Relaxed surfaces of BaZn2O3 (Immm)

Miller indices refer to the conventional cell with roughly a = 3.6 Å, b = 4.4 Å, c = 10.7 Å. A slab's termination, or an adsorbate's site, needn't be the most stable one. Unless it was free, the lattice is the bulk crystal's, which may come from another functional.

A (001) slab (3 Ba, 9 O and 6 Zn atoms), relaxed in r2SCAN with the first 6 atoms held:
18
Lattice="3.5312 0 0 0 4.3103 0 0 0 29.5265" pbc="T T F"
Zn 1.766 2.155 13.135
O 1.766 0 13.404
O 0 2.155 14.145
Zn 0 0 14.414
O 0 0 16.392
Ba 1.766 2.155 16.392
Zn 0 0 8.061
O 0 2.155 8.16
O 1.766 0 8.93
Zn 1.766 2.155 9.091
O 1.766 2.155 11.149
Ba 0 0 11.201
Zn 0 0 18.361
O 0 2.155 18.627
O 1.766 0 19.394
Zn 1.766 2.155 19.681
Ba 0 0 21.56
O 1.766 2.155 21.633

A (011) slab (12 Ba, 36 O and 24 Zn atoms), relaxed in r2SCAN with the first 22 atoms held:
72
Lattice="5.93 0 0 -2.1027 6.742 0 0 0 39.7145" pbc="T T F"
O 0.624 2.044 16.727
O -0.428 5.415 16.727
Zn 0.258 0.08 17.111
Zn -0.793 3.451 17.111
O 3.391 2.907 17.864
O 2.339 6.278 17.864
Zn 1.645 2.362 18.617
Zn 0.593 5.733 18.617
O 1.279 0.399 19.002
O 0.228 3.77 19.002
Ba 4.7 1.466 19.857
Ba 3.648 4.837 19.857
O 2.19 2.533 20.713
O 1.139 5.904 20.713
Zn 1.824 0.569 21.097
Zn 0.773 3.94 21.097
O 0.078 0.024 21.85
O -0.973 3.395 21.85
Zn 3.211 2.851 22.603
Zn 2.16 6.222 22.603
O 2.845 0.887 22.987
O 1.794 4.258 22.987
Ba 3.692 6.719 8.196
O 3.218 0.925 8.694
O 2.217 4.446 8.827
Zn 2.111 2.505 9.184
Zn 0.899 5.801 9.299
O 0.308 1.809 9.856
O -0.88 5.434 9.92
Zn 4.447 1.441 10.615
Zn 3.385 4.697 10.62
O 3.026 2.766 11.048
O 2.01 6.205 11.042
Ba 1.561 0.495 11.919
Ba 0.494 3.841 11.86
O 5 1.58 12.744
O 3.94 4.908 12.739
Zn 2.523 6.334 13.106
Zn 3.573 2.964 13.151
O 1.818 2.437 13.882
O 0.779 5.772 13.868
Zn 0.076 1.878 14.635
Zn -0.971 5.24 14.628
O 4.585 3.28 15.032
O 3.543 6.653 15.006
Ba 3.132 0.975 15.875
Ba 2.081 4.351 15.868
Ba 0.337 1.951 23.846
Ba -0.715 5.328 23.839
O 3.762 3.022 24.682
O 2.702 6.392 24.709
Zn 3.389 1.062 25.087
Zn 2.342 4.424 25.079
O 1.639 0.531 25.846
O 0.6 3.865 25.833
Zn 4.775 3.339 26.563
Zn 3.722 6.71 26.609
O 4.408 1.394 26.976
O 3.347 4.723 26.97
Ba 0.857 5.807 27.795
Ba 1.924 2.462 27.854
O 0.407 0.097 28.672
O -0.609 3.536 28.666
Zn 4.963 1.605 29.094
Zn 3.901 4.861 29.1
O 3.297 0.869 29.795
O 2.11 4.494 29.858
Zn 1.519 0.501 30.415
Zn 0.307 3.798 30.531
O 0.201 1.856 30.887
O -0.8 5.378 31.02
Ba 2.553 6.326 31.519

A (010) slab (8 Ba, 24 O and 16 Zn atoms), relaxed in r2SCAN with the first 12 atoms held:
48
Lattice="3.5312 0 0 0 10.4695 0 0 0 30.8861" pbc="T T F"
O 1.766 0 14.365
Zn 1.766 1.978 14.365
O 0 2.988 14.365
Ba 1.766 5.235 14.365
O 0 7.482 14.365
Zn 1.766 8.492 14.365
Ba 0 0 16.521
O 1.766 2.247 16.521
Zn 0 3.257 16.521
O 0 5.235 16.521
Zn 0 7.213 16.521
O 1.766 8.222 16.521
O 1.766 2.253 7.852
Zn 0 3.327 7.95
Zn 0 7.142 7.95
O 1.766 8.217 7.852
Ba 0 0 7.99
O 0 5.235 8.108
O 1.766 0 9.952
Zn 1.766 1.996 10.032
Ba 1.766 5.235 10.047
Zn 1.766 8.473 10.032
O 0 2.94 10.078
O 0 7.529 10.078
Ba 0 0 12.227
O 1.766 2.219 12.211
Zn 0 3.255 12.214
O 0 5.235 12.249
Zn 0 7.215 12.214
O 1.766 8.25 12.211
O 1.766 0 18.637
Zn 1.766 1.98 18.672
O 0 3.015 18.675
Ba 1.766 5.235 18.659
O 0 7.454 18.675
Zn 1.766 8.49 18.672
Ba 0 0 20.839
O 1.766 2.295 20.808
O 1.766 8.175 20.808
Zn 0 3.238 20.854
O 0 5.235 20.934
Zn 0 7.231 20.854
O 1.766 0 22.778
Zn 1.766 1.908 22.936
Ba 1.766 5.235 22.896
Zn 1.766 8.562 22.936
O 0 2.982 23.034
O 0 7.487 23.034
